Relaxed structures from a DFT study of W on Ir's site at the 1/2⟨110⟩ edge dislocation in Ir (Fm-3m)

They can include metastable forms and reference structures, such as a clean host or a free molecule. Learned potentials proposed many of the starting structures, and made any amorphous part.

The defect in the dipole's cell (Ir743W), relaxed in PBEsol with the first 502 atoms held:
744
Lattice="42.242 0 0 0.0701 26.5451 2.3458 0 0 9.383" pbc="T T T"
Ir 19.674 1.133 0.743
Ir 2.668 1.22 0.73
Ir 16.853 1.278 0.72
Ir 5.489 1.352 0.706
Ir 8.315 1.439 0.677
Ir 11.181 1.449 0.669
Ir 14.026 1.4 0.69
Ir 28.224 7.383 0.734
Ir 25.526 7.457 0.736
Ir 22.84 7.565 0.741
Ir 41.702 7.654 0.747
Ir 30.897 0.72 0.81
Ir 33.708 0.748 0.805
Ir 28.086 0.762 0.802
Ir 36.507 0.834 0.788
Ir 25.286 0.861 0.784
Ir 22.484 0.992 0.763
Ir 39.303 0.955 0.769
Ir 42.103 1.085 0.75
Ir 20.177 7.7 0.76
Ir 2.107 7.796 0.775
Ir 17.555 7.863 0.803
Ir 4.707 7.96 0.83
Ir 7.276 8.044 0.896
Ir 9.841 8.022 0.949
Ir 12.414 8.031 0.931
Ir 14.977 8.009 0.867
Ir 6.8 3.602 1.431
Ir 9.733 3.622 1.377
Ir 12.665 3.618 1.392
Ir 26.747 3.003 1.547
Ir 23.969 3.109 1.533
Ir 37.836 3.08 1.538
Ir 21.181 3.238 1.515
Ir 40.616 3.198 1.523
Ir 1.162 3.329 1.503
Ir 18.383 3.382 1.49
Ir 3.962 3.468 1.474
Ir 15.565 3.534 1.456
Ir 24.257 9.728 1.515
Ir 21.604 9.854 1.529
Ir 21.813 16.566 1.547
Ir 29.52 2.937 1.554
Ir 32.292 2.931 1.555
Ir 35.063 2.984 1.55
Ir 18.97 10.005 1.554
Ir 3.313 10.1 1.57
Ir 5.931 10.223 1.606
Ir 13.737 10.248 1.623
Ir 16.351 10.158 1.589
Ir 8.541 10.271 1.633
Ir 11.137 10.272 1.638
Ir 19.172 16.71 1.567
Ir 16.514 16.827 1.579
Ir 5.818 16.881 1.584
Ir 8.494 16.936 1.588
Ir 11.169 16.945 1.59
Ir 13.844 16.908 1.586
Ir 8.284 5.759 2.011
Ir 11.192 5.761 1.983
Ir 14.15 5.728 2.069
Ir 17.116 5.632 2.23
Ir 5.264 5.703 2.182
Ir 30.916 5.138 2.314
Ir 25.435 5.249 2.306
Ir 28.178 5.171 2.312
Ir 33.652 5.159 2.313
Ir 36.393 5.227 2.308
Ir 39.138 5.327 2.3
Ir 22.684 5.359 2.296
Ir 41.892 5.447 2.288
Ir 19.923 5.49 2.277
Ir 2.424 5.579 2.26
Ir 22.99 12.017 2.301
Ir 20.355 12.164 2.323
Ir 23.235 18.714 2.306
Ir 20.597 18.867 2.339
Ir 21.048 25.434 2.341
Ir 40.864 25.39 2.347
Ir 1.424 25.523 2.329
Ir 4.221 25.648 2.309
Ir 18.241 25.573 2.321
Ir 7.017 25.749 2.291
Ir 15.44 25.696 2.301
Ir 9.823 25.798 2.282
Ir 12.638 25.779 2.285
Ir 17.726 12.317 2.352
Ir 4.569 12.395 2.368
Ir 15.094 12.433 2.383
Ir 7.204 12.476 2.398
Ir 9.835 12.503 2.415
Ir 12.462 12.49 2.409
Ir 17.926 18.993 2.353
Ir 4.428 19.056 2.357
Ir 7.128 19.131 2.358
Ir 15.235 19.091 2.356
Ir 9.832 19.166 2.358
Ir 12.534 19.152 2.358
Ir 26.69 25.154 2.39
Ir 23.864 25.29 2.364
Ir 6.901 1.404 3.036
Ir 12.611 1.437 3.022
Ir 9.741 1.451 3.015
Ir 26.686 0.806 3.139
Ir 35.109 0.785 3.143
Ir 23.885 0.924 3.119
Ir 37.904 0.892 3.124
Ir 40.702 1.019 3.105
Ir 21.08 1.062 3.099
Ir 1.263 1.153 3.086
Ir 18.266 1.205 3.077
Ir 4.078 1.289 3.065
Ir 15.44 1.345 3.052
Ir 26.874 7.415 3.08
Ir 24.181 7.507 3.083
Ir 21.505 7.63 3.094
Ir 0.788 7.722 3.104
Ir 18.86 7.777 3.123
Ir 3.413 7.877 3.145
Ir 21.742 14.33 3.109
Ir 19.109 14.479 3.132
Ir 16.465 14.604 3.149
Ir 19.435 21.139 3.143
Ir 2.979 21.211 3.135
Ir 5.723 21.307 3.128
Ir 13.938 21.339 3.125
Ir 16.682 21.254 3.132
Ir 8.463 21.368 3.123
Ir 11.2 21.38 3.123
Ir 29.49 0.733 3.153
Ir 32.305 0.725 3.155
Ir 16.264 7.949 3.179
Ir 5.994 8.019 3.209
Ir 13.695 8.034 3.247
Ir 5.849 14.661 3.157
Ir 8.505 14.715 3.168
Ir 11.159 14.723 3.171
Ir 13.813 14.687 3.163
Ir 25.017 20.865 3.222
Ir 22.2 21.005 3.166
Ir 8.557 8.041 3.273
Ir 11.129 8.018 3.297
Ir 8.262 3.624 3.741
Ir 11.193 3.619 3.722
Ir 19.783 3.308 3.849
Ir 2.56 3.398 3.836
Ir 5.374 3.54 3.803
Ir 16.979 3.456 3.82
Ir 14.134 3.597 3.773
Ir 30.906 2.926 3.9
Ir 28.134 2.964 3.897
Ir 33.677 2.951 3.899
Ir 36.449 3.028 3.89
Ir 25.36 3.052 3.886
Ir 39.225 3.137 3.877
Ir 22.576 3.172 3.871
Ir 42.009 3.262 3.859
Ir 25.59 9.676 3.856
Ir 22.928 9.787 3.867
Ir 20.285 9.927 3.886
Ir 2.001 10.024 3.9
Ir 17.659 10.085 3.916
Ir 4.623 10.17 3.934
Ir 23.126 16.487 3.878
Ir 20.495 16.641 3.904
Ir 4.482 16.838 3.927
Ir 17.845 16.773 3.92
Ir 7.156 16.914 3.933
Ir 9.832 16.946 3.935
Ir 12.507 16.933 3.934
Ir 15.18 16.873 3.929
Ir 1.507 23.342 3.911
Ir 20.944 23.258 3.926
Ir 18.154 23.39 3.906
Ir 4.286 23.459 3.897
Ir 7.058 23.548 3.886
Ir 15.374 23.501 3.892
Ir 9.83 23.593 3.882
Ir 12.601 23.575 3.884
Ir 15.043 10.213 3.953
Ir 7.238 10.257 3.968
Ir 9.84 10.274 3.984
Ir 12.435 10.265 3.979
Ir 23.743 23.113 3.952
Ir 9.744 5.763 4.33
Ir 6.777 5.737 4.43
Ir 12.648 5.752 4.35
Ir 15.676 5.691 4.517
Ir 24.061 5.301 4.647
Ir 37.765 5.274 4.65
Ir 21.305 5.423 4.634
Ir 40.514 5.385 4.641
Ir 1.031 5.513 4.623
Ir 3.833 5.646 4.58
Ir 18.526 5.561 4.604
Ir 24.311 11.953 4.638
Ir 5.619 25.703 4.646
Ir 14.04 25.745 4.637
Ir 8.418 25.781 4.63
Ir 11.232 25.798 4.628
Ir 29.547 5.148 4.66
Ir 32.284 5.142 4.66
Ir 26.807 5.205 4.655
Ir 35.022 5.188 4.657
Ir 21.671 12.089 4.657
Ir 19.04 12.241 4.683
Ir 3.253 12.332 4.699
Ir 5.886 12.443 4.729
Ir 16.41 12.382 4.713
Ir 13.778 12.468 4.744
Ir 21.922 18.794 4.672
Ir 19.265 18.933 4.693
Ir 16.582 19.046 4.701
Ir 5.777 19.098 4.703
Ir 13.885 19.127 4.703
Ir 8.48 19.154 4.704
Ir 11.183 19.165 4.704
Ir 25.277 25.217 4.721
Ir 22.454 25.363 4.698
Ir 19.644 25.504 4.677
Ir 42.266 25.457 4.684
Ir 2.823 25.587 4.665
Ir 16.84 25.638 4.656
Ir 8.52 12.495 4.755
Ir 11.148 12.501 4.761
Ir 28.104 25.104 4.752
Ir 19.675 1.132 5.434
Ir 42.103 1.085 5.442
Ir 2.668 1.22 5.422
Ir 16.853 1.279 5.411
Ir 5.489 1.353 5.398
Ir 8.315 1.439 5.369
Ir 11.181 1.449 5.36
Ir 14.027 1.4 5.381
Ir 28.224 7.383 5.425
Ir 25.526 7.457 5.427
Ir 22.84 7.565 5.433
Ir 41.702 7.653 5.439
Ir 23.057 14.252 5.441
Ir 30.897 0.719 5.501
Ir 33.708 0.748 5.496
Ir 28.086 0.762 5.494
Ir 36.507 0.834 5.479
Ir 25.286 0.861 5.475
Ir 22.484 0.992 5.455
Ir 39.303 0.955 5.46
Ir 20.177 7.7 5.451
Ir 2.107 7.796 5.467
Ir 17.555 7.863 5.494
Ir 4.706 7.96 5.521
Ir 20.427 14.406 5.467
Ir 17.789 14.546 5.487
Ir 4.521 14.617 5.497
Ir 7.177 14.694 5.509
Ir 9.832 14.725 5.517
Ir 12.485 14.711 5.514
Ir 15.139 14.652 5.502
Ir 23.603 20.935 5.532
Ir 20.814 21.075 5.497
Ir 18.057 21.2 5.483
Ir 4.352 21.263 5.477
Ir 7.094 21.343 5.471
Ir 15.309 21.3 5.474
Ir 9.832 21.38 5.468
Ir 12.568 21.366 5.469
Ir 7.276 8.044 5.588
Ir 9.841 8.022 5.641
Ir 12.414 8.031 5.622
Ir 14.977 8.009 5.559
Ir 15.564 3.534 6.148
Ir 6.8 3.602 6.122
Ir 9.733 3.622 6.068
Ir 12.665 3.618 6.084
Ir 29.52 2.937 6.245
Ir 32.292 2.931 6.246
Ir 26.747 3.003 6.238
Ir 35.063 2.984 6.241
Ir 23.969 3.109 6.225
Ir 37.836 3.08 6.229
Ir 21.181 3.238 6.207
Ir 40.616 3.198 6.214
Ir 1.162 3.329 6.194
Ir 18.384 3.381 6.181
Ir 3.962 3.468 6.166
Ir 24.257 9.728 6.206
Ir 21.604 9.854 6.221
Ir 18.97 10.005 6.245
Ir 21.813 16.566 6.238
Ir 2.897 23.403 6.249
Ir 16.763 23.449 6.244
Ir 5.673 23.508 6.236
Ir 13.988 23.544 6.232
Ir 8.444 23.577 6.229
Ir 11.215 23.592 6.228
Ir 3.313 10.1 6.262
Ir 5.931 10.223 6.298
Ir 13.737 10.248 6.314
Ir 16.351 10.158 6.28
Ir 8.541 10.271 6.324
Ir 11.137 10.272 6.33
Ir 19.172 16.71 6.259
Ir 16.514 16.827 6.271
Ir 5.818 16.881 6.276
Ir 8.494 16.936 6.28
Ir 11.169 16.945 6.281
Ir 13.844 16.908 6.277
Ir 25.15 23.037 6.315
Ir 22.343 23.187 6.283
Ir 19.548 23.326 6.261
Ir 8.284 5.759 6.702
Ir 11.192 5.761 6.675
Ir 14.15 5.728 6.76
Ir 17.116 5.632 6.922
Ir 5.264 5.703 6.873
Ir 30.916 5.138 7.006
Ir 25.435 5.249 6.998
Ir 28.178 5.17 7.004
Ir 33.652 5.159 7.005
Ir 36.393 5.227 7
Ir 39.138 5.327 6.992
Ir 22.684 5.359 6.987
Ir 41.892 5.447 6.98
Ir 19.923 5.49 6.968
Ir 2.424 5.579 6.952
Ir 22.99 12.017 6.993
Ir 20.355 12.164 7.015
Ir 17.726 12.317 7.043
Ir 23.235 18.714 6.997
Ir 20.597 18.867 7.031
Ir 17.926 18.993 7.044
Ir 4.428 19.056 7.048
Ir 7.128 19.131 7.049
Ir 15.235 19.091 7.048
Ir 9.832 19.166 7.05
Ir 12.534 19.152 7.049
Ir 21.048 25.434 7.033
Ir 40.864 25.39 7.039
Ir 1.424 25.523 7.02
Ir 4.221 25.648 7.001
Ir 18.241 25.573 7.013
Ir 7.017 25.749 6.983
Ir 15.441 25.696 6.992
Ir 9.823 25.798 6.973
Ir 12.638 25.779 6.977
Ir 4.569 12.395 7.059
Ir 15.094 12.433 7.075
Ir 7.204 12.476 7.089
Ir 9.835 12.503 7.106
Ir 12.462 12.49 7.101
Ir 26.691 25.154 7.082
Ir 23.864 25.29 7.055
Ir 15.44 1.345 7.743
Ir 6.901 1.405 7.728
Ir 12.611 1.437 7.714
Ir 9.741 1.451 7.706
Ir 29.49 0.733 7.845
Ir 32.305 0.726 7.846
Ir 26.686 0.806 7.831
Ir 35.109 0.785 7.834
Ir 23.885 0.924 7.811
Ir 37.904 0.892 7.816
Ir 40.702 1.019 7.797
Ir 21.08 1.062 7.791
Ir 1.264 1.153 7.778
Ir 18.266 1.205 7.769
Ir 4.078 1.289 7.756
Ir 26.874 7.415 7.772
Ir 24.181 7.507 7.775
Ir 21.505 7.63 7.786
Ir 0.788 7.722 7.796
Ir 18.86 7.777 7.815
Ir 3.413 7.877 7.837
Ir 21.742 14.33 7.801
Ir 19.109 14.479 7.824
Ir 16.465 14.604 7.841
Ir 5.849 14.661 7.849
Ir 19.435 21.139 7.835
Ir 2.979 21.211 7.827
Ir 5.723 21.307 7.819
Ir 13.938 21.339 7.817
Ir 16.682 21.254 7.824
Ir 8.463 21.368 7.815
Ir 11.2 21.38 7.814
Ir 16.264 7.949 7.87
Ir 5.994 8.019 7.9
Ir 13.695 8.034 7.938
Ir 8.505 14.715 7.86
Ir 11.159 14.723 7.863
Ir 13.813 14.687 7.855
Ir 25.017 20.865 7.913
Ir 22.2 21.005 7.857
Ir 8.558 8.041 7.964
Ir 11.129 8.018 7.988
Ir 8.262 3.625 8.433
Ir 11.194 3.619 8.413
Ir 19.783 3.308 8.541
Ir 2.56 3.398 8.527
Ir 5.374 3.54 8.494
Ir 16.979 3.456 8.511
Ir 14.134 3.597 8.465
Ir 25.59 9.676 8.547
Ir 30.906 2.926 8.592
Ir 28.134 2.964 8.589
Ir 33.677 2.951 8.591
Ir 36.449 3.028 8.582
Ir 25.359 3.052 8.578
Ir 39.225 3.137 8.568
Ir 22.576 3.172 8.562
Ir 42.009 3.262 8.551
Ir 22.928 9.787 8.558
Ir 20.285 9.927 8.577
Ir 2.001 10.024 8.591
Ir 17.659 10.085 8.608
Ir 4.623 10.17 8.625
Ir 15.043 10.213 8.644
Ir 23.126 16.487 8.569
Ir 20.495 16.641 8.596
Ir 4.482 16.838 8.619
Ir 17.845 16.773 8.612
Ir 7.156 16.914 8.624
Ir 9.832 16.946 8.627
Ir 12.507 16.933 8.625
Ir 15.18 16.873 8.62
Ir 23.743 23.113 8.644
Ir 1.507 23.342 8.603
Ir 20.944 23.258 8.617
Ir 18.154 23.39 8.598
Ir 4.286 23.459 8.588
Ir 7.058 23.548 8.577
Ir 15.374 23.501 8.583
Ir 9.83 23.593 8.574
Ir 12.601 23.575 8.575
Ir 7.238 10.257 8.659
Ir 9.84 10.274 8.675
Ir 12.435 10.265 8.671
Ir 9.744 5.764 9.022
Ir 12.648 5.752 9.041
Ir 6.776 5.737 9.122
Ir 15.676 5.691 9.209
Ir 26.807 5.205 9.347
Ir 35.022 5.188 9.348
Ir 24.061 5.301 9.339
Ir 37.765 5.274 9.342
Ir 21.305 5.423 9.326
Ir 40.515 5.385 9.332
Ir 1.031 5.513 9.315
Ir 3.833 5.646 9.271
Ir 18.526 5.561 9.295
Ir 24.311 11.953 9.33
Ir 21.671 12.089 9.349
Ir 16.84 25.638 9.348
Ir 5.619 25.703 9.337
Ir 14.04 25.745 9.329
Ir 8.418 25.781 9.322
Ir 11.232 25.798 9.319
Ir 29.547 5.148 9.351
Ir 32.284 5.142 9.352
Ir 19.04 12.241 9.374
Ir 3.253 12.332 9.39
Ir 5.886 12.443 9.421
Ir 16.41 12.382 9.404
Ir 8.52 12.495 9.446
Ir 13.777 12.468 9.436
Ir 21.922 18.794 9.363
Ir 19.265 18.933 9.385
Ir 16.582 19.046 9.392
Ir 5.777 19.098 9.395
Ir 13.885 19.127 9.395
Ir 8.48 19.154 9.395
Ir 11.183 19.165 9.395
Ir 28.104 25.105 9.444
Ir 25.277 25.217 9.413
Ir 22.454 25.363 9.389
Ir 19.644 25.504 9.369
Ir 42.266 25.457 9.375
Ir 2.823 25.587 9.356
Ir 11.148 12.501 9.452
Ir 23.057 14.252 10.132
Ir 20.427 14.406 10.159
Ir 17.789 14.546 10.179
Ir 4.521 14.617 10.188
Ir 7.177 14.694 10.201
Ir 9.832 14.725 10.209
Ir 12.485 14.711 10.206
Ir 15.139 14.652 10.194
Ir 23.603 20.935 10.224
Ir 20.814 21.075 10.189
Ir 18.057 21.2 10.175
Ir 4.352 21.263 10.168
Ir 7.094 21.343 10.162
Ir 15.309 21.3 10.166
Ir 9.832 21.38 10.16
Ir 12.568 21.366 10.161
Ir 2.897 23.403 10.941
Ir 16.763 23.449 10.936
Ir 5.673 23.508 10.928
Ir 13.988 23.544 10.924
Ir 8.444 23.577 10.92
Ir 11.215 23.592 10.92
Ir 25.15 23.037 11.006
Ir 22.343 23.187 10.975
Ir 19.548 23.326 10.952
Ir 30.926 7.353 0.733
Ir 33.63 7.373 0.733
Ir 36.331 7.435 0.734
Ir 39.026 7.531 0.737
Ir 26.924 9.633 1.507
Ir 29.598 9.582 1.502
Ir 32.273 9.574 1.503
Ir 34.949 9.621 1.506
Ir 37.621 9.696 1.512
Ir 40.283 9.812 1.522
Ir 0.686 9.95 1.541
Ir 32.256 16.246 1.451
Ir 27.051 16.293 1.477
Ir 29.641 16.252 1.454
W 34.851 16.297 1.467
Ir 24.438 16.408 1.514
Ir 37.464 16.367 1.506
Ir 40.112 16.522 1.542
Ir 0.493 16.663 1.563
Ir 3.146 16.787 1.577
Ir 30.952 18.502 2.137
Ir 25.822 18.547 2.247
Ir 28.386 18.487 2.18
Ir 33.514 18.469 2.187
Ir 36.1 18.513 2.229
Ir 28.289 11.823 2.271
Ir 30.944 11.797 2.264
Ir 33.598 11.815 2.27
Ir 25.635 11.898 2.285
Ir 36.251 11.878 2.282
Ir 38.902 11.98 2.295
Ir 41.545 12.114 2.314
Ir 1.937 12.26 2.338
Ir 38.686 18.667 2.3
Ir 41.317 18.823 2.337
Ir 1.741 18.951 2.352
Ir 29.522 25.077 2.418
Ir 32.395 25.072 2.42
Ir 35.229 25.133 2.396
Ir 38.052 25.254 2.368
Ir 29.636 14.027 3.022
Ir 32.262 14.018 3.025
Ir 27.003 14.072 3.047
Ir 34.895 14.072 3.033
Ir 29.575 7.362 3.079
Ir 32.278 7.356 3.079
Ir 34.981 7.399 3.078
Ir 37.68 7.479 3.08
Ir 40.367 7.59 3.086
Ir 37.531 14.144 3.074
Ir 24.371 14.179 3.08
Ir 40.162 14.285 3.099
Ir 0.555 14.428 3.124
Ir 3.197 14.56 3.143
Ir 0.227 21.095 3.147
Ir 39.697 20.964 3.172
Ir 36.874 20.855 3.252
Ir 28.018 20.783 3.397
Ir 33.887 20.77 3.406
Ir 30.952 20.759 3.455
Ir 28.261 9.602 3.85
Ir 30.936 9.573 3.847
Ir 33.61 9.589 3.849
Ir 30.953 16.248 3.796
Ir 25.742 16.341 3.842
Ir 28.353 16.265 3.81
Ir 33.556 16.259 3.789
Ir 36.161 16.316 3.823
Ir 36.287 9.65 3.853
Ir 38.954 9.751 3.861
Ir 41.608 9.878 3.875
Ir 38.783 16.445 3.87
Ir 41.416 16.594 3.901
Ir 1.82 16.728 3.917
Ir 40.963 23.214 3.931
Ir 35.335 22.946 4
Ir 26.57 22.961 3.988
Ir 38.164 23.076 3.958
Ir 29.486 22.9 4.053
Ir 32.417 22.897 4.054
Ir 29.671 18.494 4.497
Ir 32.242 18.49 4.498
Ir 29.615 11.803 4.612
Ir 32.271 11.8 4.611
Ir 34.925 11.818 4.633
Ir 26.962 11.855 4.623
Ir 37.578 11.922 4.633
Ir 40.226 12.043 4.649
Ir 27.108 18.499 4.558
Ir 34.814 18.484 4.551
Ir 24.534 18.626 4.624
Ir 37.388 18.588 4.615
Ir 0.62 12.187 4.671
Ir 39.993 18.748 4.665
Ir 0.404 18.889 4.692
Ir 3.083 19.007 4.701
Ir 36.642 25.189 4.726
Ir 39.458 25.321 4.703
Ir 30.958 25.069 4.769
Ir 33.815 25.09 4.757
Ir 30.926 7.353 5.424
Ir 33.629 7.371 5.425
Ir 36.332 7.434 5.425
Ir 39.026 7.532 5.427
Ir 28.32 14.043 5.379
Ir 30.951 14.019 5.365
Ir 33.58 14.032 5.376
Ir 25.687 14.118 5.409
Ir 36.212 14.094 5.403
Ir 38.845 14.209 5.431
Ir 41.479 14.356 5.459
Ir 1.875 14.497 5.48
Ir 38.298 20.897 5.542
Ir 41.089 21.029 5.502
Ir 1.604 21.155 5.486
Ir 26.486 20.815 5.644
Ir 35.386 20.794 5.671
Ir 29.501 20.763 5.79
Ir 32.401 20.759 5.786
Ir 32.238 16.249 6.143
Ir 29.652 16.253 6.146
Ir 26.924 9.633 6.198
Ir 29.598 9.582 6.193
Ir 32.273 9.576 6.193
Ir 34.949 9.614 6.198
Ir 37.622 9.698 6.202
Ir 40.284 9.812 6.213
Ir 0.686 9.95 6.232
Ir 27.048 16.293 6.169
Ir 34.857 16.273 6.163
Ir 24.435 16.409 6.206
Ir 37.489 16.374 6.197
Ir 40.103 16.521 6.233
Ir 0.496 16.664 6.255
Ir 3.15 16.787 6.268
Ir 36.757 23.003 6.323
Ir 39.566 23.145 6.29
Ir 0.115 23.279 6.266
Ir 28.012 22.911 6.368
Ir 30.951 22.902 6.406
Ir 33.886 22.901 6.379
Ir 30.959 18.504 6.832
Ir 25.824 18.547 6.938
Ir 28.39 18.485 6.872
Ir 33.532 18.472 6.861
Ir 36.098 18.512 6.926
Ir 28.289 11.824 6.963
Ir 30.942 11.796 6.956
Ir 33.596 11.812 6.966
Ir 25.635 11.898 6.976
Ir 36.254 11.874 6.976
Ir 38.905 11.979 6.986
Ir 41.545 12.114 7.005
Ir 1.937 12.26 7.03
Ir 38.683 18.67 6.991
Ir 41.315 18.821 7.028
Ir 1.74 18.95 7.043
Ir 29.523 25.077 7.109
Ir 32.395 25.073 7.111
Ir 35.229 25.132 7.087
Ir 38.052 25.253 7.061
Ir 29.637 14.027 7.717
Ir 32.264 14.019 7.715
Ir 27.004 14.073 7.739
Ir 34.895 14.055 7.73
Ir 29.576 7.365 7.771
Ir 32.278 7.355 7.77
Ir 34.981 7.4 7.769
Ir 37.68 7.479 7.772
Ir 40.365 7.592 7.778
Ir 37.531 14.141 7.764
Ir 24.372 14.179 7.771
Ir 40.162 14.283 7.793
Ir 0.555 14.428 7.816
Ir 3.197 14.561 7.834
Ir 0.226 21.094 7.838
Ir 36.874 20.83 7.929
Ir 39.701 20.963 7.865
Ir 28.018 20.783 8.089
Ir 30.955 20.759 8.147
Ir 33.842 20.776 8.098
Ir 28.26 9.601 8.541
Ir 30.935 9.572 8.538
Ir 33.612 9.588 8.541
Ir 36.285 9.65 8.545
Ir 30.956 16.247 8.489
Ir 25.743 16.341 8.532
Ir 28.354 16.264 8.498
Ir 33.555 16.253 8.507
Ir 36.163 16.308 8.539
Ir 38.954 9.752 8.553
Ir 41.608 9.878 8.567
Ir 38.784 16.443 8.562
Ir 41.417 16.594 8.589
Ir 1.82 16.728 8.608
Ir 40.962 23.214 8.623
Ir 29.49 22.901 8.745
Ir 32.403 22.91 8.747
Ir 35.334 22.932 8.688
Ir 26.569 22.961 8.68
Ir 38.164 23.074 8.651
Ir 27.109 18.499 9.248
Ir 29.674 18.487 9.193
Ir 32.253 18.507 9.178
Ir 34.826 18.469 9.25
Ir 29.614 11.803 9.304
Ir 32.261 11.78 9.3
Ir 34.924 11.842 9.315
Ir 26.96 11.854 9.315
Ir 37.587 11.903 9.321
Ir 40.227 12.044 9.341
Ir 24.535 18.626 9.315
Ir 37.39 18.588 9.307
Ir 0.621 12.186 9.362
Ir 39.995 18.746 9.36
Ir 0.404 18.889 9.384
Ir 3.083 19.007 9.392
Ir 33.817 25.092 9.447
Ir 36.64 25.187 9.417
Ir 39.459 25.322 9.395
Ir 30.956 25.072 9.463
Ir 28.319 14.04 10.07
Ir 30.95 14.015 10.056
Ir 33.585 14.048 10.072
Ir 25.687 14.118 10.101
Ir 36.211 14.1 10.097
Ir 38.847 14.208 10.122
Ir 41.48 14.354 10.15
Ir 1.875 14.497 10.172
Ir 38.29 20.895 10.236
Ir 41.088 21.029 10.194
Ir 1.604 21.155 10.177
Ir 26.485 20.815 10.335
Ir 35.384 20.791 10.359
Ir 29.503 20.762 10.479
Ir 32.401 20.757 10.489
Ir 36.754 23.004 11.011
Ir 39.565 23.144 10.98
Ir 0.115 23.28 10.957
Ir 28.012 22.91 11.058
Ir 30.954 22.9 11.101
Ir 33.888 22.901 11.066
